Relaxed crystal structures

Ag3SbTe4 (C2/m), relaxed in r2SCAN+rVV10:
{"group": "C2/m", "cell": {"a": 11.75, "b": 8.359, "c": 4.264, "beta": 90.61}, "sites": [["Ag", "2a", 0, 0, 0], ["Ag", "4f", 0.25, 0.25, 0.5], ["Sb", "2b", 0, 0.5, 0], ["Te", "4h", 0, 0.2413, 0.5], ["Te", "4i", 0.2449, 0, 0.9336]]}

Cu3SbTe4 (C2/m), relaxed in r2SCAN+rVV10:
{"group": "C2/m", "cell": {"a": 11.153, "b": 8.051, "c": 4.178, "beta": 88.37}, "sites": [["Cu", "2a", 0, 0, 0], ["Cu", "4f", 0.25, 0.25, 0.5], ["Sb", "2b", 0, 0.5, 0], ["Te", "4h", 0, 0.2288, 0.5], ["Te", "4i", 0.2362, 0, 0.8824]]}

Cu3TeSe4 (Cmmm), relaxed in r2SCAN+rVV10:
{"group": "Cmmm", "cell": {"a": 7.516, "b": 10.629, "c": 3.764}, "sites": [["Cu", "2a", 0, 0, 0], ["Cu", "4f", 0.25, 0.25, 0.5], ["Te", "2b", 0.5, 0, 0], ["Se", "4h", 0.2213, 0, 0.5], ["Se", "4i", 0, 0.2391, 0]]}

Ag3TeSe4 (Cmmm), relaxed in PBEsol:
{"group": "Cmmm", "cell": {"a": 7.762, "b": 11.056, "c": 3.959}, "sites": [["Ag", "2a", 0, 0, 0], ["Ag", "4f", 0.25, 0.25, 0.5], ["Te", "2b", 0.5, 0, 0], ["Se", "4h", 0.2387, 0, 0.5], ["Se", "4i", 0, 0.2448, 0]]}
